Relaxed structures: Cmcm YSi(111) on Fm-3m NdSb(100)

4 cells of YSi(111) on 6 of NdSb(100), with [3-1-2] along [011]; the film is strained by −0.6% and −1.8% in the plane and +0.3% along its normal. The learned potential PET-MAD placed the film on the substrate, for up to three pairs of terminations. DFT then relaxed up to 6 Å on each side of the interface, with the rest of the substrate held and the rest of the film rigid, and the same atoms of each slab alone.

The interface (24 Nd, 24 Sb, 40 Si and 40 Y atoms), relaxed in r2SCAN+rVV10:
128
Lattice="9.0317 0 0 0 13.5475 0 0 0 38.4" pbc="T T F"
Sb 4.513 0.017 6.942
Sb 9.028 0.017 6.942
Sb 4.513 4.532 6.942
Sb 9.028 4.532 6.942
Sb 4.513 9.048 6.942
Sb 9.028 9.048 6.942
Nd 2.258 2.276 7.097
Nd 6.773 2.276 7.097
Nd 2.258 6.792 7.097
Nd 6.773 6.792 7.097
Nd 2.258 11.307 7.097
Nd 6.773 11.307 7.097
Nd 0 0.011 10.257
Nd 4.516 0.011 10.257
Sb 2.254 2.27 10.273
Sb 6.77 2.27 10.273
Nd 0 4.527 10.257
Nd 4.516 4.527 10.257
Sb 2.254 6.786 10.273
Sb 6.77 6.786 10.273
Nd 0 9.043 10.257
Nd 4.516 9.043 10.257
Sb 2.254 11.302 10.273
Sb 6.77 11.302 10.273
Nd 2.249 2.243 13.415
Sb 0.014 4.52 13.407
Nd 6.772 6.765 13.448
Sb 4.522 13.546 13.421
Nd 6.807 2.242 13.486
Sb 4.522 4.505 13.46
Nd 2.277 6.769 13.502
Sb 0.014 9.031 13.46
Sb 4.521 9.021 13.482
Nd 2.274 11.288 13.499
Nd 6.776 11.293 13.452
Sb 0.011 13.52 13.514
Nd 4.519 0.073 16.549
Sb 2.241 2.235 16.53
Nd 8.998 9.065 16.543
Nd 4.519 4.426 16.56
Nd 0.05 4.487 16.564
Sb 6.832 6.709 16.64
Sb 6.845 2.248 16.747
Nd 4.602 8.977 16.709
Sb 6.724 11.311 16.663
Nd 0.045 13.483 16.769
Sb 2.253 6.781 16.907
Sb 2.352 11.248 16.938
Si 0.155 11.094 19.392
Si 4.648 0.955 19.484
Y 2.023 2.194 19.522
Si 0.16 4.432 19.529
Y 6.579 5.649 19.533
Si 4.729 7.846 19.518
Y 2.053 8.94 19.534
Y 6.509 12.271 19.579
Y 7.383 2.148 19.931
Y 2.859 5.58 20.037
Y 2.897 12.273 20.024
Y 7.408 8.925 20.133
Si 0.201 13.452 20.123
Si 4.699 3.333 20.172
Si 0.184 6.697 20.34
Si 4.709 10.04 20.394
Si 3.06 3.176 22.095
Si 3.026 9.926 22.15
Si 7.559 13.321 22.096
Si 7.566 6.549 22.155
Y 4.897 0.918 22.3
Y 0.378 4.298 22.331
Y 4.886 7.692 22.331
Y 0.375 11.086 22.278
Y 1.288 0.869 22.876
Y 5.809 4.262 22.888
Y 1.301 7.653 22.906
Y 5.817 11.042 22.927
Si 7.655 2.027 23.032
Si 3.148 5.419 23.057
Si 7.672 8.814 23.084
Si 3.141 12.195 23.06
Si 5.966 1.874 24.872
Si 1.45 5.261 24.872
Si 5.966 8.648 24.872
Si 1.45 12.035 24.872
Y 3.316 3.034 25.055
Y 7.832 6.421 25.055
Y 3.316 9.807 25.055
Y 7.832 13.194 25.055
Y 8.76 2.977 25.663
Y 4.244 6.364 25.663
Y 8.76 9.75 25.663
Y 4.244 13.137 25.663
Si 1.592 0.746 25.844
Si 6.108 4.132 25.844
Si 1.592 7.519 25.844
Si 6.108 10.906 25.844
Si 8.935 0.564 27.624
Si 4.419 3.951 27.624
Si 8.935 7.338 27.624
Si 4.419 10.725 27.624
Y 6.276 1.728 27.807
Y 1.76 5.115 27.807
Y 6.276 8.502 27.807
Y 1.76 11.889 27.807
Y 2.696 1.67 28.405
Y 7.212 5.057 28.405
Y 2.696 8.444 28.405
Y 7.212 11.831 28.405
Si 0.02 2.819 28.58
Si 4.536 6.206 28.58
Si 0.02 9.593 28.58
Si 4.536 12.979 28.58
Y 0.175 0.396 30.53
Si 7.39 2.685 30.464
Y 4.691 3.783 30.53
Si 2.874 6.072 30.464
Y 0.175 7.169 30.53
Si 7.39 9.459 30.464
Y 4.691 10.556 30.53
Si 2.874 12.846 30.464
Y 5.552 0.366 31.123
Y 1.036 3.753 31.123
Y 5.552 7.14 31.123
Y 1.036 10.527 31.123
Si 2.855 1.56 31.361
Si 7.37 4.947 31.361
Si 2.855 8.334 31.361
Si 7.37 11.721 31.361

The strained slab of Cmcm YSi(111) alone (40 Si and 40 Y atoms), relaxed in r2SCAN+rVV10:
80
Lattice="9.0317 0 0 0 13.5475 0 0 0 25.6" pbc="T T F"
Si 4.792 1.027 6.774
Si 0.276 4.414 6.774
Si 4.792 7.801 6.774
Si 0.276 11.188 6.774
Y 2.086 2.177 7.011
Y 6.601 5.564 7.011
Y 2.086 8.951 7.011
Y 6.601 12.338 7.011
Y 7.465 2.163 7.609
Y 2.95 5.55 7.609
Y 7.466 8.937 7.609
Y 2.95 12.324 7.609
Si 4.75 3.264 7.676
Si 0.234 6.651 7.676
Si 4.75 10.037 7.676
Si 0.234 13.424 7.676
Si 3.078 3.116 9.57
Si 7.594 6.502 9.57
Si 3.078 9.889 9.57
Si 7.594 13.276 9.57
Y 4.929 0.887 9.726
Y 0.413 4.274 9.726
Y 4.929 7.661 9.726
Y 0.413 11.048 9.726
Y 1.342 0.831 10.329
Y 5.858 4.218 10.329
Y 1.342 7.604 10.329
Y 5.858 10.991 10.329
Si 7.717 1.999 10.515
Si 3.201 5.386 10.515
Si 7.717 8.773 10.515
Si 3.202 12.16 10.515
Si 6.019 1.833 12.316
Si 1.503 5.22 12.316
Si 6.019 8.607 12.316
Si 1.503 11.994 12.316
Y 3.369 2.993 12.498
Y 7.885 6.38 12.498
Y 3.369 9.767 12.498
Y 7.885 13.154 12.498
Y 8.813 2.936 13.106
Y 4.298 6.323 13.106
Y 8.813 9.71 13.106
Y 4.298 13.097 13.106
Si 1.645 0.705 13.288
Si 6.161 4.092 13.288
Si 1.645 7.479 13.288
Si 6.161 10.866 13.288
Si 8.988 0.524 15.067
Si 4.472 3.911 15.067
Si 8.988 7.298 15.067
Si 4.472 10.684 15.067
Y 6.329 1.688 15.251
Y 1.813 5.075 15.251
Y 6.329 8.462 15.251
Y 1.813 11.848 15.251
Y 2.749 1.63 15.848
Y 7.265 5.017 15.848
Y 2.749 8.403 15.848
Y 7.265 11.79 15.848
Si 0.073 2.778 16.023
Si 4.589 6.165 16.023
Si 0.073 9.552 16.023
Si 4.589 12.939 16.023
Si 7.443 2.645 17.907
Si 2.927 6.032 17.907
Si 7.443 9.419 17.907
Si 2.927 12.805 17.907
Y 0.228 0.355 17.973
Y 4.744 3.742 17.973
Y 0.228 7.129 17.973
Y 4.744 10.516 17.973
Y 5.605 0.326 18.566
Y 1.089 3.712 18.566
Y 5.605 7.099 18.566
Y 1.089 10.486 18.566
Si 2.908 1.52 18.805
Si 7.424 4.907 18.805
Si 2.908 8.294 18.805
Si 7.424 11.68 18.805
